Relaxed structures from a DFT study of these cases:
- an O vacancy with added H near the interface of SiO2 on Si(001) (model 2)
- an O vacancy near the interface of SiO2 on Si(001) (model 2)

They can include metastable forms and reference structures, such as a clean host or a free molecule. Learned potentials proposed many of the starting structures, and made any amorphous part.

A periodic cell (H7O83Si167, net moment 1 μB), relaxed in HSE06:
257
Lattice="12.1738 0 0 0 12.1738 0 0.0833 -0.0539 29.9199" pbc="T T T"
H 12.096 8.164 0.07
Si 9.046 6.943 0.227
Si 7.031 10.745 0.551
Si 4.102 5.253 0.684
O 7.833 7.924 0.688
Si 0.933 0.406 0.83
O 8.594 5.57 0.949
Si 10.047 3.01 1.107
O 3.881 6.8 1.088
Si 11.141 7.75 1.11
H 3.521 1.229 1.167
Si 4.91 1.755 1.242
Si 0.006 4.099 1.238
O 2.043 11.429 1.166
Si 10.912 11.64 1.28
O 2.981 9.102 1.904
Si 7.307 8.845 1.956
Si 6.15 0.05 2.225
Si 1.125 2.338 2.303
Si 8.729 4.592 2.253
Si 4.738 3.76 2.38
Si 3.537 7.656 2.432
Si 9.919 1.149 2.492
Si 12.039 6.069 2.481
Si 10.987 9.652 2.482
Si 2.51 10.565 2.47
Si 6.733 4.277 3.549
Si 5.582 8.012 3.523
Si 7.927 0.664 3.644
Si 9.024 9.194 3.631
Si 4.352 11.5 3.623
Si 2.952 3.009 3.682
Si 1.785 6.68 3.712
Si 10.263 5.462 3.837
Si 0.63 10.224 3.838
Si 11.642 1.818 3.88
Si 6.124 6.134 4.905
Si 3.673 1.169 4.977
Si 7.305 2.48 4.996
Si 4.932 9.723 5.028
Si 8.485 11 5.024
Si 2.385 4.841 5.053
Si 9.628 7.357 5.052
Si 0.04 12.111 5.131
Si 10.966 3.658 5.164
Si 1.214 8.432 5.176
Si 5.484 1.834 6.347
Si 4.283 5.486 6.309
Si 1.885 0.571 6.415
Si 9.106 3.038 6.431
Si 7.848 6.713 6.412
Si 11.49 7.895 6.435
Si 3.095 9.101 6.405
Si 6.698 10.369 6.41
Si 10.327 11.548 6.404
Si 0.61 4.278 6.486
Si 6.089 0.02 7.739
Si 4.881 3.663 7.708
Si 3.674 7.281 7.744
Si 9.731 1.198 7.765
Si 1.239 2.405 7.768
Si 8.495 4.88 7.763
Si 12.136 6.098 7.814
Si 7.271 8.543 7.772
Si 10.923 9.738 7.778
Si 2.469 10.927 7.768
Si 7.913 0.59 9.113
Si 11.574 1.79 9.12
Si 3.066 3.038 9.098
Si 6.683 4.256 9.119
Si 10.312 5.476 9.149
Si 1.825 6.728 9.114
Si 5.457 7.928 9.13
Si 9.097 9.137 9.128
Si 0.604 10.346 9.103
Si 4.279 11.578 9.107
Si 2.457 4.881 10.425
Si 3.648 1.202 10.477
Si 7.279 2.396 10.459
Si 10.934 3.619 10.458
Si 6.101 6.109 10.464
Si 9.717 7.331 10.482
Si 1.203 8.551 10.491
Si 4.854 9.771 10.48
Si 8.515 10.959 10.503
Si 12.18 12.141 10.506
Si 0.624 4.258 11.745
Si 5.462 1.794 11.841
Si 9.099 2.991 11.807
Si 4.277 5.496 11.797
Si 7.904 6.751 11.843
Si 11.526 7.962 11.844
Si 3.02 9.204 11.841
Si 6.671 10.384 11.839
Si 1.847 0.556 11.869
Si 10.353 11.532 11.881
Si 1.253 2.45 13.104
Si 4.904 3.665 13.144
Si 8.474 4.852 13.093
Si 12.154 6.079 13.069
Si 3.682 7.36 13.099
Si 9.714 1.185 13.211
Si 7.328 8.612 13.206
Si 10.963 9.743 13.333
Si 6.009 12.149 13.255
Si 2.416 10.932 13.355
Si 1.813 6.75 14.341
Si 11.629 1.811 14.446
Si 10.35 5.32 14.36
Si 3.084 3.036 14.459
Si 6.715 4.288 14.526
Si 5.49 7.973 14.49
Si 7.838 0.612 14.563
Si 9.053 9.333 14.683
Si 0.592 10.323 14.791
Si 4.254 11.502 14.752
Si 2.417 4.94 15.629
Si 11.014 3.6 15.802
Si 5.988 6.12 15.77
O 9.21 8.154 15.815
Si 3.654 1.301 15.936
Si 7.387 2.49 15.865
Si 12.171 0.155 15.988
Si 1.247 8.328 15.996
Si 9.865 6.69 16.122
Si 4.897 9.578 16.112
Si 8.451 11.116 16.111
Si 0.55 4.681 16.994
Si 4.007 6.005 16.971
H 8.935 5.951 17.023
Si 10.12 0.295 17.187
Si 5.542 1.994 17.183
Si 9.365 2.604 17.169
Si 11.913 6.918 17.185
Si 1.763 1.05 17.313
Si 3.25 8.255 17.281
Si 6.789 9.997 17.511
O 5.269 3.349 18.034
H 2.141 0.005 18.294
O 5.971 0.865 18.262
Si 1.437 3.15 18.502
O 9.183 3.32 18.655
Si 4.26 4.443 18.656
O 11.575 7.459 18.702
O 10.607 9.946 18.72
O 3.018 8.516 18.893
Si 5.982 11.605 18.994
O 2.879 3.684 19.053
Si 10.655 11.494 19.22
O 9.017 7.944 19.268
Si 7.454 8.448 19.302
Si 10.543 8.482 19.397
O 6.431 7.18 19.493
O 4.497 11.335 19.588
O 0.5 2.984 19.806
O 12.135 11.821 19.817
O 4.956 5.014 19.992
Si 8.97 3.087 20.245
O 6.966 11.648 20.279
O 9.597 11.746 20.426
O 8.073 1.774 20.466
Si 3.009 8.316 20.502
H 7.312 9.245 20.536
Si 5.507 6.404 20.594
O 2.375 0.038 20.835
Si 8.211 0.237 20.944
O 11.113 8.678 20.891
O 10.372 2.789 20.972
O 8.27 4.352 20.973
O 4.213 7.319 20.954
O 1.548 7.825 20.993
Si 3.679 11.258 20.974
Si 0.796 -0.032 21.171
Si 11.954 2.765 21.222
O 3.246 9.732 21.22
Si 0.098 7.902 21.715
O 0.268 1.349 21.809
O 11.723 6.391 21.831
O 6.403 5.965 21.877
O 4.594 11.694 22.222
O 0.128 3.879 22.313
Si 7.372 4.722 22.279
O 0.616 10.986 22.254
H 8.16 0.118 22.401
O 6.567 3.384 22.723
Si 12.011 5.307 22.977
O 0.15 8.643 23.161
Si 12.228 10.216 23.538
O 8.268 5.152 23.562
Si 4.625 -0.015 23.762
O 4.981 1.55 23.756
O 1.15 5.801 23.751
O 10.715 10.733 23.794
O 10.814 5.308 24.041
Si 6.118 2.628 24.083
O 3.172 11.894 24.418
Si 9.431 4.772 24.628
O 5.736 11.381 24.621
O 7.354 1.864 24.811
O 9.585 3.165 24.771
O 0.977 10.514 24.839
O 8.221 10.612 24.792
O 3.237 5.209 25.025
O 5.606 6.345 24.956
O 6.329 8.865 24.971
Si 9.737 11.082 25.032
O 5.488 3.735 25.063
O 9.664 0.523 25.231
Si 1.657 5.405 25.215
Si 6.739 10.376 25.361
Si 8.845 1.904 25.451
Si 4.748 5.085 25.494
Si 2.388 10.982 25.485
O 0.976 3.986 25.637
Si 6.035 7.588 25.893
O 3.29 9.706 25.9
O 9.171 5.457 26.074
O 1.294 6.62 26.225
O 10.326 10.178 26.232
O 2.902 2.453 26.58
O 0.442 1.567 26.85
Si 1.373 2.916 26.793
O 7.353 7.228 26.752
O 4.832 7.896 26.923
O 2.137 11.771 26.867
O 8.756 2.2 27.033
O 6.669 10.539 26.989
O 4.743 5.14 27.109
H 3.615 2.641 27.196
Si 8.262 6.012 27.292
Si 3.722 8.993 27.295
O 12.024 8.506 27.513
Si 1.093 7.433 27.61
Si 11.134 9.877 27.584
Si 0.902 0.233 27.681
O 7.301 4.795 27.783
O 12.012 11.209 27.863
O 2.424 8.297 27.954
O 5.418 2.905 28.102
O 1.149 3.7 28.171
Si 5.764 4.495 28.162
O 5.489 0.281 28.286
O 4.426 10.038 28.324
Si 5.833 10.859 28.367
O 9.289 0.155 28.529
O 9.132 6.581 28.539
Si 8.864 1.714 28.553
O 0.909 6.285 28.753
O 10.01 9.793 28.77
Si 5.849 1.66 29.058
O 1.276 0.729 29.18
O 7.441 1.8 29.306
Si 1.298 4.797 29.323
O 9.848 2.656 29.419
O 5.469 5.122 29.61
Si 9.398 11.091 29.603
O 2.859 4.739 29.797

A periodic cell (H7O83Si167, net moment 1 μB), relaxed in HSE06:
257
Lattice="12.1738 0 0 0 12.1738 0 0.0833 -0.0539 29.9199" pbc="T T T"
H 12.085 8.161 0.076
Si 9.035 6.939 0.234
Si 7.021 10.741 0.555
Si 4.091 5.247 0.689
O 7.822 7.921 0.694
Si 0.923 0.402 0.832
O 8.581 5.567 0.955
Si 10.035 3.006 1.111
O 3.866 6.794 1.093
Si 11.13 7.747 1.116
H 3.512 1.225 1.167
Si 4.9 1.75 1.246
Si 12.167 4.096 1.244
O 2.032 11.425 1.172
Si 10.901 11.637 1.285
O 2.968 9.098 1.91
Si 7.296 8.842 1.961
Si 6.138 0.045 2.23
Si 1.113 2.334 2.306
Si 8.716 4.588 2.259
Si 4.726 3.754 2.385
Si 3.524 7.651 2.438
Si 9.904 1.146 2.497
Si 12.027 6.067 2.486
Si 10.975 9.649 2.487
Si 2.498 10.561 2.476
Si 5.569 8.01 3.529
Si 6.72 4.275 3.555
Si 9.01 9.195 3.637
Si 4.339 11.497 3.629
Si 7.912 0.665 3.651
Si 2.938 3.006 3.686
Si 1.772 6.678 3.718
Si 10.25 5.462 3.842
Si 0.617 10.222 3.844
Si 11.629 1.816 3.883
Si 6.11 6.132 4.911
Si 3.659 1.167 4.982
Si 7.288 2.482 5.005
Si 4.92 9.721 5.035
Si 8.47 11.002 5.03
Si 2.37 4.838 5.058
Si 9.614 7.357 5.056
Si 0.025 12.11 5.135
Si 10.952 3.657 5.167
Si 1.199 8.43 5.18
Si 4.267 5.484 6.314
Si 1.87 0.571 6.419
Si 5.463 1.838 6.359
Si 9.093 3.041 6.434
Si 7.834 6.714 6.417
Si 11.474 7.896 6.439
Si 3.079 9.098 6.409
Si 6.684 10.373 6.418
Si 10.312 11.551 6.41
Si 0.595 4.277 6.492
Si 6.076 0.026 7.747
Si 4.853 3.667 7.724
Si 3.656 7.278 7.748
Si 9.721 1.205 7.771
Si 1.225 2.404 7.773
Si 8.48 4.882 7.768
Si 12.116 6.098 7.817
Si 7.258 8.545 7.777
Si 10.906 9.739 7.782
Si 2.451 10.925 7.769
Si 7.905 0.6 9.118
Si 11.564 1.794 9.13
Si 3.032 3.05 9.121
Si 6.666 4.257 9.121
Si 1.804 6.73 9.116
Si 5.441 7.928 9.13
Si 9.084 9.137 9.135
Si 0.585 10.349 9.107
Si 4.259 11.584 9.105
Si 10.296 5.475 9.157
Si 3.63 1.205 10.481
Si 7.272 2.407 10.468
Si 10.924 3.621 10.471
Si 2.401 4.894 10.455
Si 6.081 6.108 10.464
Si 9.7 7.33 10.491
Si 1.181 8.552 10.491
Si 4.839 9.775 10.472
Si 8.511 10.967 10.502
Si 12.17 12.144 10.515
Si 5.453 1.786 11.835
Si 9.098 2.99 11.819
Si 0.564 4.296 11.809
Si 4.248 5.496 11.786
Si 7.887 6.732 11.847
Si 2.997 9.221 11.826
Si 6.66 10.39 11.822
Si 1.829 0.579 11.881
Si 11.513 7.956 11.855
Si 10.349 11.527 11.892
Si 1.222 2.471 13.127
Si 4.867 3.651 13.118
Si 8.491 4.847 13.115
Si 3.633 7.366 13.067
Si 9.703 1.177 13.217
Si 12.061 6.111 13.174
Si 7.306 8.614 13.178
Si 10.952 9.727 13.335
Si 6.007 12.141 13.252
Si 2.409 10.949 13.35
Si 1.794 6.77 14.351
Si 5.438 7.985 14.426
Si 11.582 1.872 14.463
Si 3.068 3.051 14.465
Si 6.689 4.231 14.471
Si 7.852 0.538 14.572
Si 10.224 5.482 14.555
Si 9.074 9.184 14.669
Si 0.583 10.358 14.782
Si 4.253 11.508 14.751
Si 2.492 4.988 15.642
Si 6.143 6.16 15.671
Si 7.389 2.445 15.838
Si 10.972 3.67 15.848
Si 9.109 7.124 15.839
Si 3.654 1.312 15.937
Si 12.16 0.196 15.981
Si 1.322 8.392 15.99
Si 4.924 9.581 16.098
Si 8.488 11.01 16.11
O 7.589 6.656 16.324
Si 0.592 4.692 16.979
Si 4.152 6.035 16.964
Si 12.063 6.933 17.125
H 9.756 7.318 17.143
Si 10.114 0.265 17.178
Si 5.556 1.984 17.18
Si 9.349 2.579 17.176
Si 1.761 1.061 17.312
Si 3.315 8.258 17.284
Si 6.802 9.981 17.518
O 5.32 3.349 18.026
H 2.129 0.006 18.287
O 5.971 0.854 18.265
Si 1.466 3.168 18.498
Si 4.311 4.446 18.644
O 11.48 7.396 18.584
O 9.116 3.275 18.662
O 10.615 9.915 18.681
O 3.059 8.505 18.895
O 2.922 3.693 19.013
Si 5.988 11.594 18.994
Si 10.657 11.46 19.203
Si 7.428 8.436 19.329
O 8.997 7.964 19.368
Si 10.539 8.454 19.362
O 6.435 7.142 19.486
O 4.503 11.313 19.585
O 0.556 3.026 19.823
O 12.134 11.789 19.805
O 4.971 4.987 20.011
Si 8.967 3.059 20.26
O 6.967 11.634 20.28
O 9.598 11.693 20.412
O 8.099 1.739 20.539
Si 3.038 8.296 20.503
Si 5.522 6.38 20.604
H 7.211 9.23 20.554
O 2.375 0.014 20.819
O 11.186 8.642 20.823
O 10.402 2.795 20.928
Si 8.225 0.187 20.961
O 8.277 4.326 20.993
O 4.238 7.305 20.966
O 1.583 7.779 20.983
Si 3.682 11.241 20.97
Si 11.976 2.769 21.213
O 3.252 9.714 21.226
Si 0.796 12.124 21.155
Si 0.13 7.871 21.696
O 0.276 1.339 21.779
O 11.737 6.368 21.827
O 6.42 5.955 21.888
O 4.589 11.69 22.22
O 0.123 3.856 22.339
Si 7.377 4.705 22.294
O 0.611 10.984 22.253
H 8.18 0.023 22.414
O 6.558 3.375 22.734
Si 12.012 5.293 22.986
O 0.158 8.63 23.133
Si 12.229 10.198 23.528
O 8.267 5.134 23.58
Si 4.621 -0.028 23.763
O 4.979 1.537 23.766
O 1.149 5.792 23.76
O 10.713 10.705 23.794
O 10.811 5.307 24.047
Si 6.116 2.615 24.093
O 3.169 11.878 24.417
Si 9.436 4.758 24.64
O 5.734 11.363 24.615
O 7.358 1.853 24.813
O 9.596 3.151 24.776
O 0.976 10.489 24.831
O 8.219 10.6 24.797
O 3.235 5.194 25.032
O 5.602 6.332 24.96
O 6.329 8.852 24.975
Si 9.737 11.065 25.032
O 5.487 3.719 25.078
O 9.668 0.508 25.226
Si 1.656 5.394 25.223
Si 6.736 10.364 25.363
Si 8.85 1.889 25.451
Si 4.746 5.072 25.501
Si 2.383 10.965 25.482
O 0.973 3.975 25.645
Si 6.034 7.575 25.896
O 3.287 9.693 25.903
O 9.175 5.438 26.089
O 1.293 6.609 26.232
O 10.324 10.166 26.235
O 2.894 2.44 26.599
Si 1.365 2.906 26.803
O 7.352 7.212 26.753
O 0.434 1.557 26.853
O 4.832 7.887 26.927
O 2.124 11.757 26.863
O 8.759 2.187 27.033
O 6.662 10.533 26.99
O 4.741 5.135 27.115
H 3.608 2.64 27.209
Si 8.26 5.999 27.3
Si 3.719 8.982 27.298
O 12.02 8.497 27.519
Si 1.089 7.424 27.616
Si 11.129 9.866 27.59
Si 0.896 0.223 27.683
O 7.297 4.785 27.795
O 12.005 11.2 27.87
O 2.422 8.286 27.959
O 5.408 2.9 28.11
O 1.132 3.692 28.179
Si 5.759 4.489 28.171
O 5.479 0.274 28.29
O 4.421 10.029 28.327
Si 5.826 10.853 28.368
O 9.284 0.146 28.533
O 9.126 6.574 28.547
Si 8.858 1.705 28.555
O 0.902 6.278 28.76
O 10.003 9.784 28.775
Si 5.841 1.653 29.062
O 1.272 0.719 29.181
O 7.434 1.791 29.303
Si 1.287 4.789 29.33
O 9.838 2.65 29.423
O 5.46 5.118 29.618
Si 9.391 11.082 29.608
O 2.85 4.73 29.8

A periodic cell (H7O83Si167, charge -1), relaxed in HSE06:
257
Lattice="12.1738 0 0 0 12.1738 0 0.0833 -0.0539 29.9199" pbc="T T T"
H 12.088 8.161 0.07
Si 9.042 6.939 0.229
Si 7.029 10.741 0.553
Si 4.099 5.248 0.687
O 7.829 7.92 0.689
Si 0.931 0.404 0.833
O 8.592 5.564 0.948
Si 10.044 3.007 1.112
O 3.876 6.796 1.089
Si 11.137 7.746 1.114
H 3.52 1.227 1.163
Si 4.908 1.751 1.246
Si 0.003 4.096 1.244
O 2.041 11.426 1.167
Si 10.91 11.637 1.283
O 2.979 9.099 1.903
Si 7.305 8.84 1.961
Si 6.146 0.045 2.229
Si 1.124 2.335 2.307
Si 8.726 4.589 2.257
Si 4.737 3.756 2.384
Si 3.534 7.653 2.435
Si 9.916 1.145 2.496
Si 12.037 6.067 2.487
Si 10.984 9.649 2.486
Si 2.508 10.562 2.473
Si 5.579 8.009 3.527
Si 7.925 0.662 3.648
Si 6.731 4.275 3.554
Si 9.02 9.192 3.636
Si 4.348 11.496 3.628
Si 2.95 3.007 3.687
Si 1.784 6.679 3.717
Si 10.26 5.46 3.842
Si 0.628 10.221 3.842
Si 11.64 1.815 3.884
Si 6.121 6.132 4.911
Si 3.671 1.167 4.983
Si 7.303 2.478 5.001
Si 4.93 9.721 5.033
Si 8.481 10.998 5.029
Si 2.383 4.84 5.059
Si 9.625 7.355 5.058
Si 0.038 12.107 5.136
Si 10.962 3.655 5.169
Si 1.212 8.431 5.182
Si 4.281 5.484 6.316
Si 1.883 0.569 6.421
Si 5.482 1.832 6.355
Si 9.103 3.035 6.438
Si 7.845 6.712 6.419
Si 11.487 7.894 6.441
Si 3.093 9.099 6.412
Si 6.696 10.368 6.416
Si 10.324 11.546 6.41
Si 0.607 4.276 6.492
Si 6.088 0.019 7.747
Si 4.879 3.662 7.716
Si 9.728 1.195 7.773
Si 1.236 2.404 7.774
Si 8.492 4.879 7.77
Si 12.133 6.096 7.82
Si 3.673 7.28 7.752
Si 7.268 8.542 7.779
Si 10.92 9.736 7.785
Si 2.47 10.926 7.777
Si 7.911 0.587 9.124
Si 11.569 1.791 9.127
Si 3.062 3.038 9.104
Si 6.681 4.256 9.129
Si 1.822 6.728 9.12
Si 5.456 7.926 9.141
Si 9.095 9.136 9.136
Si 0.602 10.344 9.109
Si 4.28 11.577 9.118
Si 10.309 5.476 9.156
Si 2.455 4.881 10.431
Si 3.651 1.205 10.486
Si 7.277 2.395 10.468
Si 10.926 3.618 10.468
Si 6.1 6.108 10.478
Si 9.712 7.33 10.491
Si 1.206 8.553 10.5
Si 4.857 9.771 10.492
Si 8.511 10.953 10.516
Si 12.179 12.142 10.51
Si 0.618 4.26 11.747
Si 9.088 3.002 11.823
Si 4.271 5.493 11.805
Si 11.524 7.963 11.848
Si 1.846 0.557 11.871
Si 5.461 1.805 11.855
Si 7.905 6.749 11.859
Si 3.025 9.196 11.852
Si 6.675 10.368 11.863
Si 10.352 11.534 11.887
Si 1.251 2.451 13.105
Si 8.437 4.848 13.122
Si 12.145 6.078 13.075
Si 3.701 7.36 13.113
Si 9.707 1.188 13.217
Si 4.923 3.678 13.164
Si 7.302 8.587 13.242
Si 10.962 9.745 13.337
Si 6.008 12.149 13.255
Si 2.42 10.934 13.355
Si 1.818 6.741 14.329
Si 11.624 1.819 14.447
Si 3.084 3.043 14.449
Si 10.332 5.326 14.36
Si 5.505 7.859 14.544
Si 7.826 0.631 14.57
Si 6.661 4.405 14.586
Si 9.053 9.327 14.689
Si 0.6 10.322 14.792
Si 4.26 11.493 14.756
Si 2.452 4.95 15.631
Si 7.37 2.54 15.832
Si 11.014 3.614 15.802
O 9.285 8.185 15.843
Si 3.663 1.306 15.924
Si 12.175 0.163 15.985
Si 6.292 6.241 16.026
Si 1.295 8.331 15.986
Si 9.91 6.705 16.133
Si 4.916 9.552 16.083
Si 8.446 11.122 16.104
Si 4.115 5.994 16.891
Si 0.569 4.692 16.973
Si 9.347 2.616 17.148
H 9.052 5.958 17.089
Si 10.115 0.307 17.171
Si 5.553 2.005 17.174
Si 11.963 6.935 17.166
Si 1.771 1.066 17.304
Si 3.299 8.219 17.264
Si 6.793 9.98 17.494
O 5.263 3.32 18.076
O 6.001 0.849 18.221
H 2.139 0.02 18.288
Si 1.449 3.175 18.487
O 9.165 3.314 18.648
Si 4.268 4.472 18.624
O 11.61 7.475 18.688
O 10.611 9.954 18.71
O 3.037 8.486 18.88
O 2.88 3.724 19.046
Si 5.988 11.599 18.967
O 9.041 7.932 19.242
Si 10.65 11.503 19.202
Si 7.481 8.455 19.283
Si 10.559 8.483 19.371
O 6.448 7.21 19.538
O 4.497 11.36 19.572
O 0.513 2.996 19.798
O 12.129 11.827 19.812
O 4.957 5.037 19.977
Si 8.966 3.09 20.234
O 6.958 11.656 20.267
O 9.595 11.751 20.415
O 8.075 1.779 20.486
Si 3.018 8.312 20.486
H 7.383 9.272 20.51
Si 5.507 6.414 20.597
O 2.372 0.048 20.832
Si 8.207 0.233 20.933
O 11.119 8.68 20.875
O 10.376 2.809 20.957
O 8.268 4.353 20.974
O 4.217 7.329 20.978
O 1.556 7.825 20.991
Si 3.676 11.266 20.951
Si 0.792 -0.021 21.159
Si 11.958 2.777 21.203
O 3.24 9.74 21.192
Si 0.103 7.906 21.698
O 0.264 1.359 21.799
O 11.723 6.397 21.831
O 6.389 5.954 21.891
O 4.585 11.691 22.213
O 0.128 3.882 22.31
Si 7.366 4.719 22.274
O 0.614 11.005 22.254
H 8.155 0.097 22.391
O 6.569 3.375 22.725
Si 12.008 5.309 22.97
O 0.152 8.649 23.147
Si 12.229 10.22 23.526
O 8.261 5.144 23.566
Si 4.622 -0.022 23.75
O 4.981 1.542 23.758
O 1.144 5.799 23.755
O 10.714 10.73 23.794
O 10.81 5.308 24.038
Si 6.117 2.622 24.081
O 3.173 11.891 24.418
Si 9.428 4.768 24.623
O 5.733 11.37 24.61
O 7.351 1.861 24.82
O 9.586 3.162 24.774
O 0.974 10.511 24.834
O 8.219 10.607 24.794
O 3.233 5.204 25.029
O 5.602 6.34 24.958
O 6.329 8.859 24.972
Si 9.736 11.078 25.029
O 5.483 3.728 25.062
O 9.662 0.519 25.233
Si 1.653 5.401 25.215
Si 6.735 10.372 25.356
Si 8.844 1.901 25.451
Si 4.745 5.078 25.492
Si 2.384 10.978 25.479
O 0.974 3.981 25.642
Si 6.033 7.583 25.893
O 3.285 9.702 25.899
O 9.17 5.452 26.074
O 1.291 6.615 26.228
O 10.323 10.176 26.232
O 2.898 2.447 26.593
Si 1.369 2.913 26.8
O 7.349 7.222 26.754
O 0.44 1.564 26.853
O 4.83 7.894 26.923
O 2.133 11.766 26.864
O 8.76 2.198 27.035
O 6.663 10.538 26.985
O 4.742 5.135 27.108
H 3.611 2.643 27.206
Si 8.26 6.006 27.291
Si 3.719 8.991 27.293
O 12.021 8.502 27.514
Si 1.09 7.429 27.612
Si 11.131 9.873 27.584
Si 0.901 0.228 27.682
O 7.298 4.791 27.783
O 12.011 11.204 27.864
O 2.422 8.294 27.954
O 5.414 2.902 28.105
O 1.141 3.697 28.176
Si 5.761 4.491 28.163
O 5.488 0.278 28.288
O 4.423 10.036 28.323
Si 5.832 10.856 28.367
O 9.289 0.152 28.532
O 9.129 6.576 28.54
Si 8.864 1.712 28.555
O 0.908 6.282 28.756
O 10.007 9.79 28.77
Si 5.847 1.657 29.062
O 1.277 0.722 29.18
O 7.44 1.799 29.304
Si 1.293 4.793 29.329
O 9.847 2.654 29.422
O 5.464 5.12 29.61
Si 9.396 11.088 29.607
O 2.857 4.735 29.796
